Relaxed crystal structures

Ti2IrSi2 (C2/m), relaxed in r2SCAN:
{"group": "C2/m", "cell": {"a": 9.738, "b": 3.863, "c": 8.996, "beta": 118.12}, "sites": [["Ti", "4i", -0.01, 0, 0.3184], ["Ti", "4i", 0.1797, 0, 0.0987], ["Ir", "4i", 0.281, 0, 0.6343], ["Si", "4i", 0.366, 0, 0.4225], ["Si", "4i", 0.4698, 0, 0.117]]}

TiIrSi (P-62m), relaxed in r2SCAN:
{"group": "P-62m", "cell": {"a": 6.274, "c": 3.808}, "sites": [["Ti", "3g", 0.5738, 0, 0.5], ["Ir", "3f", 0.2526, 0, 0], ["Si", "1b", 0, 0, 0.5], ["Si", "2c", "1/3", "2/3", 0]]}

Ti3Ir2Si3 (Cmcm), relaxed in r2SCAN:
{"group": "Cmcm", "cell": {"a": 3.815, "b": 10.034, "c": 12.389}, "sites": [["Ti", "8f", 0, 0.4329, 0.116], ["Ti", "4c", 0, 0.1477, 0.25], ["Ir", "8f", 0, 0.7249, 0.087], ["Si", "8f", 0, 0.1002, 0.0454], ["Si", "4c", 0, 0.8569, 0.25]]}

Ti2IrSi (Fm-3m), relaxed in r2SCAN:
{"group": "Fm-3m", "cell": {"a": 6.211}, "sites": [["Ti", "8c", 0.25, 0.25, 0.25], ["Ir", "4a", 0, 0, 0], ["Si", "4b", 0.5, 0.5, 0.5]]}
